Relaxed structures: Pbcn AlTaO4(010) on F-43m InAs(110)

4 cells of AlTaO4(010) on 3 of InAs(110), with [100] along [1-10]; the film is strained by −3.5% and −3.9% in the plane and +3.5% along its normal. The learned potential PET-MAD placed the film on the substrate, for up to three pairs of terminations. DFT then relaxed up to 6 Å on each side of the interface, with the rest of the substrate held and the rest of the film rigid, and the same atoms of each slab alone.

The interface (32 Al, 33 As, 33 In, 128 O and 32 Ta atoms), relaxed in r2SCAN+rVV10:
258
Lattice="4.3047 0 0 0 18.2631 0 0 0 60.48" pbc="T T F"
As 2.158 1.722 7.236
As 2.158 7.81 7.236
As 2.158 13.897 7.236
In 0.003 0.433 7.968
In 0.003 6.521 7.968
In 0.003 12.609 7.968
In 2.162 3.034 9.547
In 2.162 9.122 9.547
In 2.162 15.209 9.547
As 0.009 4.554 9.669
As 0.009 10.642 9.669
As 0.009 16.73 9.669
In 0.003 0.021 11.822
As 2.156 1.553 11.762
In 0.003 6.109 11.822
As 2.156 7.641 11.762
In 0.003 12.196 11.822
As 2.156 13.728 11.762
In 2.152 3.044 13.939
As 0 4.566 13.939
In 2.152 9.132 13.939
As 0 10.653 13.939
In 2.152 15.219 13.939
As 0 16.741 13.939
In 0 0 16.091
As 2.152 1.522 16.091
In 0 6.088 16.091
As 2.152 7.61 16.091
In 0 12.175 16.091
As 2.152 13.697 16.091
In 2.152 3.044 18.243
As 0 4.566 18.243
In 2.152 9.132 18.243
As 0 10.653 18.243
In 2.152 15.219 18.243
As 0 16.741 18.243
In 0 0 20.396
As 2.152 1.522 20.396
In 0 6.088 20.396
As 2.152 7.61 20.396
In 0 12.175 20.396
As 2.152 13.697 20.396
In 2.152 3.044 22.548
As 0 4.566 22.548
In 2.152 9.132 22.548
As 0 10.653 22.548
In 2.152 15.219 22.548
As 0 16.741 22.548
As 2.116 1.45 24.592
As 2.13 13.622 24.65
In 0.003 6.152 24.684
In 4.267 18.255 24.674
As 2.152 7.709 24.791
In 4.281 12.09 24.788
In 2.18 2.929 26.715
As 0.013 4.374 26.652
In 2.115 15.292 26.652
As 4.269 16.769 26.811
In 2.119 9.172 27.059
As 4.265 10.752 27.133
In 4.171 5.955 28.674
In 0.064 0.163 28.888
As 2.215 1.584 28.927
In 4.191 12.79 28.93
As 1.981 7.336 28.963
As 2.084 14.27 29.015
O 0.797 5.336 31.076
O 3.281 12.255 31.092
O 3.167 16.928 31.121
O 0.77 0.625 31.219
O 0.945 9.869 31.174
O 3.153 3.354 31.271
Al 2 1.985 31.435
O 3.248 7.925 31.387
O 0.75 14.339 31.402
Al 2.001 6.642 31.471
Al 2.028 15.591 31.455
Al 2.091 11.075 31.642
Ta 4.194 4.316 32.443
Ta 4.282 8.898 32.514
Ta 4.1 17.892 32.488
Ta 4.106 13.31 32.576
O 2.887 1.119 32.757
O 1.08 2.809 32.76
O 2.898 5.729 32.767
O 1.124 7.396 32.841
O 2.889 14.79 32.816
O 1.118 16.49 32.77
O 3.023 10.331 32.93
O 1.157 11.943 32.867
O 0.802 0.458 34.213
O 3.203 3.491 34.211
O 0.818 5.046 34.232
O 0.792 14.154 34.25
O 3.201 17.164 34.237
O 3.241 8.056 34.257
O 0.869 9.6 34.307
O 3.205 12.624 34.316
Ta 2.007 1.987 34.473
Ta 2.046 6.543 34.513
Ta 1.988 15.669 34.508
Ta 2.026 11.097 34.61
Al 4.17 4.253 35.627
Al 4.166 17.973 35.639
Al 4.18 8.796 35.667
Al 4.165 13.411 35.685
O 3.135 1.194 35.782
O 0.88 2.754 35.786
O 3.157 5.75 35.812
O 0.904 7.316 35.814
O 3.176 10.308 35.847
O 0.878 11.912 35.845
O 3.133 14.899 35.806
O 0.869 16.46 35.799
O 0.874 0.462 37.105
O 3.159 3.489 37.104
O 0.874 5.028 37.105
O 3.159 8.055 37.104
O 0.874 9.594 37.105
O 3.159 12.62 37.104
O 0.874 14.16 37.105
O 3.159 17.186 37.104
Al 4.169 1.976 37.227
Al 4.169 6.541 37.227
Al 4.169 11.107 37.227
Al 4.169 15.673 37.227
Ta 2.017 4.257 38.409
Ta 2.017 8.823 38.409
Ta 2.017 13.388 38.409
Ta 2.017 17.954 38.409
O 3.191 1.228 38.637
O 0.845 2.719 38.636
O 3.191 5.793 38.637
O 0.845 7.285 38.636
O 3.191 10.359 38.637
O 0.845 11.851 38.636
O 3.191 14.925 38.637
O 0.845 16.417 38.636
O 1.035 0.436 40.091
O 2.995 3.512 40.09
O 1.035 5.002 40.091
O 2.995 8.078 40.09
O 1.035 9.568 40.091
O 2.995 12.644 40.09
O 1.035 14.133 40.091
O 2.995 17.209 40.09
Ta 4.166 1.972 40.318
Ta 4.166 6.538 40.318
Ta 4.166 11.104 40.318
Ta 4.166 15.67 40.318
Al 2.015 4.257 41.499
Al 2.015 8.822 41.499
Al 2.015 13.388 41.499
Al 2.015 17.954 41.499
O 3.027 1.202 41.623
O 1.007 2.742 41.62
O 3.027 5.768 41.623
O 1.007 7.307 41.62
O 3.027 10.334 41.623
O 1.007 11.873 41.62
O 3.027 14.9 41.623
O 1.007 16.439 41.62
O 1.007 0.459 42.93
O 3.027 3.485 42.929
O 1.007 5.024 42.93
O 3.027 8.051 42.929
O 1.007 9.59 42.93
O 3.027 12.617 42.929
O 1.007 14.156 42.93
O 3.027 17.183 42.929
Al 2.016 1.972 43.052
Al 2.016 6.538 43.052
Al 2.016 11.104 43.052
Al 2.016 15.67 43.052
Ta 4.167 4.256 44.233
Ta 4.167 8.822 44.233
Ta 4.167 13.388 44.233
Ta 4.167 17.953 44.233
O 2.995 1.228 44.462
O 1.036 2.72 44.461
O 2.995 5.794 44.462
O 1.036 7.286 44.461
O 2.995 10.359 44.462
O 1.036 11.851 44.461
O 2.995 14.925 44.462
O 1.036 16.417 44.461
O 0.848 0.434 45.916
O 3.192 3.511 45.915
O 0.848 5 45.916
O 3.192 8.077 45.915
O 0.848 9.566 45.916
O 3.192 12.643 45.915
O 0.848 14.132 45.916
O 3.192 17.209 45.915
Ta 2.017 1.976 46.143
Ta 2.017 6.541 46.143
Ta 2.017 11.107 46.143
Ta 2.017 15.673 46.143
Al 4.17 4.258 47.324
Al 4.17 8.824 47.324
Al 4.17 13.389 47.324
Al 4.17 17.955 47.324
O 3.158 1.205 47.447
O 0.875 2.745 47.448
O 3.158 5.771 47.447
O 0.875 7.31 47.448
O 3.158 10.336 47.447
O 0.875 11.876 47.448
O 3.158 14.902 47.447
O 0.875 16.442 47.448
O 0.88 0.482 48.74
O 3.153 3.469 48.74
O 0.88 5.048 48.74
O 3.153 8.035 48.74
O 0.88 9.614 48.74
O 3.153 12.601 48.74
O 0.88 14.179 48.74
O 3.153 17.167 48.74
Al 4.168 1.975 48.915
Al 4.168 6.541 48.915
Al 4.168 11.107 48.915
Al 4.168 15.672 48.915
Ta 2.015 4.256 50.001
Ta 2.015 8.821 50.001
Ta 2.015 13.387 50.001
Ta 2.015 17.953 50.001
O 3.211 1.191 50.327
O 0.822 2.758 50.325
O 3.211 5.756 50.327
O 0.822 7.324 50.325
O 3.211 10.322 50.327
O 0.822 11.889 50.325
O 3.211 14.888 50.327
O 0.822 16.455 50.325
O 1.076 0.528 51.719
O 2.952 3.419 51.718
O 1.076 5.094 51.719
O 2.952 7.985 51.718
O 1.076 9.66 51.719
O 2.952 12.55 51.718
O 1.076 14.226 51.719
O 2.952 17.116 51.718
Ta 4.163 1.969 52.113
Ta 4.163 6.535 52.113
Ta 4.163 11.101 52.113
Ta 4.163 15.667 52.113
Al 2.012 4.253 52.95
Al 2.012 8.819 52.95
Al 2.012 13.385 52.95
Al 2.012 17.95 52.95
O 3.148 0.969 53.36
O 0.874 2.972 53.357
O 3.148 5.535 53.36
O 0.874 7.537 53.357
O 3.148 10.101 53.36
O 0.874 12.103 53.357
O 3.148 14.667 53.36
O 0.874 16.669 53.357

The strained slab of Pbcn AlTaO4(010) alone (32 Al, 128 O and 32 Ta atoms), relaxed in r2SCAN+rVV10:
192
Lattice="4.3047 0 0 0 18.2631 0 0 0 35.84" pbc="T T F"
O 0.843 0.69 6.84
O 3.107 3.248 6.839
O 0.843 5.256 6.84
O 3.107 7.813 6.84
O 0.843 9.822 6.84
O 3.107 12.379 6.839
O 0.843 14.387 6.84
O 3.107 16.945 6.839
Al 1.975 1.969 7.256
Al 1.975 6.535 7.256
Al 1.975 11.101 7.256
Al 1.975 15.666 7.256
Ta 4.127 4.252 8.077
Ta 4.127 8.817 8.077
Ta 4.127 13.383 8.077
Ta 4.127 17.949 8.077
O 2.915 1.133 8.489
O 1.035 2.806 8.489
O 2.915 5.699 8.488
O 1.035 7.372 8.489
O 2.916 10.264 8.489
O 1.035 11.937 8.489
O 2.915 14.83 8.489
O 1.036 16.503 8.489
O 0.783 0.469 9.874
O 3.168 3.47 9.874
O 0.783 5.035 9.874
O 3.168 8.036 9.874
O 0.783 9.601 9.874
O 3.168 12.602 9.874
O 0.783 14.166 9.874
O 3.168 17.168 9.874
Ta 1.976 1.969 10.2
Ta 1.976 6.535 10.2
Ta 1.976 11.101 10.2
Ta 1.976 15.667 10.2
Al 4.128 4.253 11.277
Al 4.128 8.819 11.277
Al 4.128 13.385 11.277
Al 4.128 17.95 11.277
O 3.113 1.178 11.466
O 0.839 2.762 11.465
O 3.112 5.744 11.466
O 0.839 7.328 11.466
O 3.113 10.31 11.466
O 0.839 11.893 11.466
O 3.112 14.875 11.466
O 0.839 16.459 11.466
O 0.833 0.457 12.749
O 3.118 3.484 12.749
O 0.833 5.023 12.749
O 3.118 8.05 12.749
O 0.833 9.589 12.749
O 3.118 12.615 12.749
O 0.833 14.155 12.749
O 3.118 17.181 12.749
Al 4.128 1.971 12.871
Al 4.128 6.536 12.871
Al 4.128 11.102 12.871
Al 4.128 15.668 12.871
Ta 1.976 4.252 14.053
Ta 1.976 8.818 14.053
Ta 1.976 13.383 14.053
Ta 1.976 17.949 14.053
O 3.149 1.223 14.281
O 0.804 2.714 14.28
O 3.149 5.788 14.281
O 0.804 7.28 14.28
O 3.149 10.354 14.281
O 0.804 11.846 14.28
O 3.149 14.92 14.281
O 0.804 16.412 14.28
O 0.994 0.431 15.735
O 2.954 3.507 15.734
O 0.994 4.997 15.735
O 2.954 8.073 15.734
O 0.994 9.563 15.735
O 2.954 12.639 15.734
O 0.994 14.128 15.735
O 2.954 17.204 15.734
Ta 4.125 1.967 15.962
Ta 4.125 6.533 15.962
Ta 4.125 11.099 15.962
Ta 4.125 15.665 15.962
Al 1.974 4.252 17.144
Al 1.974 8.817 17.144
Al 1.974 13.383 17.144
Al 1.974 17.949 17.144
O 2.986 1.197 17.267
O 0.966 2.737 17.265
O 2.986 5.763 17.267
O 0.966 7.302 17.265
O 2.986 10.329 17.267
O 0.966 11.868 17.265
O 2.986 14.895 17.267
O 0.966 16.434 17.265
O 0.966 0.454 18.574
O 2.986 3.48 18.573
O 0.966 5.019 18.574
O 2.986 8.046 18.573
O 0.966 9.585 18.574
O 2.986 12.612 18.573
O 0.966 14.151 18.574
O 2.986 17.178 18.573
Al 1.975 1.967 18.696
Al 1.975 6.533 18.696
Al 1.975 11.099 18.696
Al 1.975 15.665 18.696
Ta 4.126 4.251 19.877
Ta 4.126 8.817 19.877
Ta 4.126 13.383 19.877
Ta 4.126 17.948 19.877
O 2.954 1.223 20.106
O 0.995 2.715 20.105
O 2.954 5.789 20.106
O 0.995 7.281 20.105
O 2.954 10.354 20.106
O 0.995 11.846 20.105
O 2.954 14.92 20.106
O 0.995 16.412 20.105
O 0.807 0.429 21.56
O 3.15 3.506 21.559
O 0.807 4.995 21.56
O 3.15 8.072 21.559
O 0.807 9.561 21.56
O 3.15 12.638 21.559
O 0.807 14.127 21.56
O 3.15 17.204 21.559
Ta 1.976 1.971 21.787
Ta 1.976 6.536 21.787
Ta 1.976 11.102 21.787
Ta 1.976 15.668 21.787
Al 4.129 4.253 22.968
Al 4.129 8.819 22.968
Al 4.129 13.384 22.968
Al 4.129 17.95 22.968
O 3.117 1.2 23.091
O 0.834 2.74 23.092
O 3.117 5.766 23.091
O 0.834 7.305 23.092
O 3.117 10.332 23.091
O 0.834 11.871 23.092
O 3.117 14.897 23.091
O 0.834 16.437 23.092
O 0.839 0.477 24.384
O 3.112 3.464 24.384
O 0.839 5.043 24.384
O 3.112 8.03 24.384
O 0.839 9.608 24.384
O 3.112 12.596 24.384
O 0.839 14.174 24.384
O 3.112 17.162 24.384
Al 4.127 1.97 24.559
Al 4.127 6.536 24.559
Al 4.127 11.102 24.559
Al 4.127 15.667 24.559
Ta 1.974 4.251 25.645
Ta 1.974 8.816 25.645
Ta 1.974 13.382 25.645
Ta 1.974 17.948 25.645
O 3.17 1.186 25.971
O 0.781 2.753 25.969
O 3.17 5.751 25.971
O 0.781 7.319 25.969
O 3.17 10.317 25.971
O 0.781 11.884 25.969
O 3.17 14.883 25.971
O 0.781 16.45 25.969
O 1.035 0.523 27.363
O 2.911 3.414 27.362
O 1.035 5.089 27.363
O 2.911 7.98 27.362
O 1.035 9.655 27.363
O 2.911 12.545 27.362
O 1.035 14.221 27.363
O 2.911 17.111 27.362
Ta 4.122 1.964 27.757
Ta 4.122 6.53 27.757
Ta 4.122 11.096 27.757
Ta 4.122 15.662 27.757
Al 1.971 4.248 28.594
Al 1.971 8.814 28.594
Al 1.971 13.38 28.594
Al 1.971 17.945 28.594
O 3.107 0.964 29.005
O 0.833 2.967 29.001
O 3.107 5.53 29.005
O 0.833 7.532 29.001
O 3.107 10.096 29.005
O 0.833 12.098 29.001
O 3.107 14.662 29.005
O 0.833 16.664 29.001
